Relaxed structures from a DFT study of gaseous SnH2(CO); name: carbonyldihydridotin

They can include metastable forms and fragments. An ion may have rearranged or come apart. Learned potentials proposed many of the starting structures.

The neutral form of SnH2(CO) (1 C, 2 H, 1 O and 1 Sn atoms, singlet), relaxed in ωB97X-D3(BJ):
5
pbc="F F F"
Sn 0.429 1.277 -0.362
H 1.651 0.359 0.516
H -0.657 1.277 1.026
C -0.493 -0.942 -0.533
O -0.93 -1.97 -0.647

The cation of SnH2(CO) (1 C, 2 H, 1 O and 1 Sn atoms, charge +1, doublet), relaxed in ωB97X-D3(BJ):
5
pbc="F F F"
Sn 0.375 1.101 -0.209
H 1.903 0.551 0.293
H -0.788 1.586 0.933
C -0.529 -1.113 -0.425
O -0.961 -2.125 -0.592

The anion of SnH2(CO) (1 C, 2 H, 1 O and 1 Sn atoms, charge -1, doublet), relaxed in ωB97X-D3(BJ):
5
pbc="F F F"
Sn 0.66 0.568 -0.763
H 1.354 1.351 0.679
H -0.905 1.403 -0.571
C -0.147 -1.288 0.534
O -0.962 -2.034 0.121

The neutral form of SnH(CO) (1 C, 1 H, 1 O and 1 Sn atoms, doublet), relaxed in ωB97X-D3(BJ):
4
pbc="F F F"
Sn -0.795 1.326 -0.045
H -1.634 -0.047 0.676
C 0.799 -0.259 -0.252
O 1.629 -1.02 -0.379

The cation of SnH(CO) (1 C, 1 H, 1 O and 1 Sn atoms, charge +1, singlet), relaxed in ωB97X-D3(BJ):
4
pbc="F F F"
Sn -0.933 1.407 -0.022
H -1.714 0.019 0.703
C 0.917 -0.336 -0.281
O 1.73 -1.089 -0.401

The anion of SnH(CO) (1 C, 1 H, 1 O and 1 Sn atoms, charge -1, singlet), relaxed in ωB97X-D3(BJ):
4
pbc="F F F"
Sn -0.637 1.285 -0.286
H -1.641 0.222 0.735
C 0.738 -0.332 -0.22
O 1.541 -1.175 -0.229
